Relaxed structures: P63mc CdBr2(0001) [4H polytype] on R-3m RbHoSe2(0001)

2 cells of CdBr2(0001) on 2 of RbHoSe2(0001), with [11-20] along [11-20]; the film is strained by +4.7% and +4.7% in the plane and −3.7% along its normal. The learned potential PET-MAD placed the film on the substrate, for up to three pairs of terminations. DFT then relaxed up to 6 Å on each side of the interface, with the rest of the substrate held and the rest of the film rigid, and the same atoms of each slab alone.

The interface (16 Br, 8 Cd, 6 Ho, 6 Rb and 12 Se atoms), relaxed in r2SCAN+rVV10:
48
Lattice="-2.0881 3.6167 0 -6.2643 -3.6167 0 0 0 60.48" pbc="T T F"
Rb -4.193 -0.014 6.794
Se -6.276 -1.213 8.915
Se -4.167 2.416 8.91
Ho -4.196 -2.423 10.485
Ho -2.076 1.21 10.476
Se -4.176 0 12.059
Se 0 0 12.059
Rb -6.264 -1.206 14.456
Rb -2.088 -1.206 14.456
Se -4.176 -2.411 16.854
Se -2.088 1.206 16.854
Ho -4.176 0 18.406
Ho 0 0 18.406
Se -6.264 -1.206 19.957
Se -2.088 -1.206 19.957
Rb -4.176 -2.411 22.355
Rb -2.088 1.206 22.355
Se -6.258 -3.612 24.729
Se -4.18 -0.001 24.739
Ho -6.281 -1.215 26.298
Ho -2.07 -1.194 26.292
Se -4.187 -2.417 27.817
Se -2.076 1.214 27.826
Rb -4.174 0.001 29.956
Br -6.268 -1.216 32.624
Br -4.17 2.408 32.622
Cd -6.276 1.191 34.138
Cd -2.075 1.206 34.162
Br -4.173 -0.006 35.581
Br -2.091 3.607 35.604
Br -6.257 -1.213 38.65
Br -4.169 2.404 38.65
Cd -8.346 -0.006 40.135
Cd -4.17 -0.006 40.135
Br -6.258 1.198 41.622
Br -2.081 1.198 41.622
Br -6.253 -1.21 44.726
Br -4.165 2.406 44.726
Cd -6.253 1.198 46.208
Cd -2.077 1.198 46.208
Br -8.342 -0.006 47.698
Br -4.166 -0.006 47.698
Br -6.249 -1.208 50.786
Br -4.161 2.409 50.786
Cd -8.338 -0.001 52.263
Cd -4.161 -0.001 52.263
Br -6.249 1.204 53.738
Br -2.072 1.204 53.738

The strained slab of P63mc CdBr2(0001) [4H polytype] alone (16 Br and 8 Cd atoms), relaxed in r2SCAN+rVV10:
24
Lattice="-2.0881 3.6167 0 -6.2643 -3.6167 0 0 0 34.56" pbc="T T F"
Br -6.254 -1.212 6.714
Br -4.166 2.404 6.714
Cd -6.252 1.2 8.188
Cd -2.076 1.2 8.188
Br -8.341 -0.007 9.664
Br -4.165 -0.007 9.664
Br -6.25 -1.214 12.758
Br -4.161 2.403 12.758
Cd -8.338 -0.007 14.242
Cd -4.162 -0.007 14.242
Br -6.25 1.197 15.73
Br -2.074 1.197 15.73
Br -6.245 -1.212 18.834
Br -4.157 2.405 18.834
Cd -6.245 1.197 20.315
Cd -2.069 1.197 20.315
Br -8.334 -0.007 21.805
Br -4.158 -0.007 21.805
Br -6.241 -1.209 24.893
Br -4.153 2.408 24.893
Cd -8.33 -0.002 26.37
Cd -4.153 -0.002 26.37
Br -6.241 1.203 27.846
Br -2.065 1.203 27.846
